Relaxed surfaces of Hf2NbAl (Fm-3m)

Miller indices refer to the conventional cell with roughly a = 6.8 Å. A slab's termination, or an adsorbate's site, needn't be the most stable one. Unless it was free, the lattice is the bulk crystal's, which may come from another functional.

A (210) slab (14 Al, 28 Hf and 14 Nb atoms), relaxed in r2SCAN:
56
Lattice="6.7653 0 0 0 15.1277 0 0 0 25.5894" pbc="T T F"
Hf 1.78 2.308 7.733
Hf 4.986 2.308 7.733
Nb 3.383 0.123 8.215
Al 0 0.076 8.363
Al 3.383 7.555 8.469
Nb 0 7.661 8.482
Hf 1.668 5.329 9.056
Hf 5.097 5.329 9.056
Hf 1.743 12.879 9.089
Hf 5.022 12.879 9.089
Nb 3.383 10.461 9.525
Al 0 10.563 9.601
Nb 0 2.96 9.703
Al 3.383 3.1 9.976
Hf 1.739 0.757 10.528
Hf 5.027 0.757 10.528
Hf 1.682 8.405 10.562
Hf 5.083 8.405 10.562
Nb 0 13.584 11.141
Nb 3.383 6.027 11.312
Al 0 6.204 11.285
Al 3.383 13.66 11.389
Hf 1.712 11.326 11.931
Hf 5.053 11.326 11.931
Hf 1.625 3.854 12.062
Hf 5.14 3.854 12.062
Al 0 1.513 12.795
Nb 3.383 1.513 12.795
Nb 0 9.077 12.795
Al 3.383 9.077 12.795
Hf 1.625 14.3 13.527
Hf 5.14 14.3 13.527
Hf 1.712 6.827 13.658
Hf 5.053 6.827 13.658
Al 3.383 4.494 14.201
Al 0 11.949 14.305
Nb 3.383 12.126 14.277
Nb 0 4.57 14.449
Hf 1.682 9.748 15.027
Hf 5.083 9.748 15.027
Hf 1.739 2.268 15.061
Hf 5.027 2.268 15.061
Al 3.383 15.053 15.614
Nb 0 0.065 15.887
Al 0 7.59 15.989
Nb 3.383 7.693 16.064
Hf 1.743 5.274 16.5
Hf 5.022 5.274 16.5
Hf 1.668 12.824 16.533
Hf 5.097 12.824 16.533
Nb 0 10.492 17.107
Al 3.383 10.598 17.121
Al 0 2.949 17.226
Nb 3.383 2.903 17.375
Hf 1.78 0.717 17.857
Hf 4.986 0.717 17.857
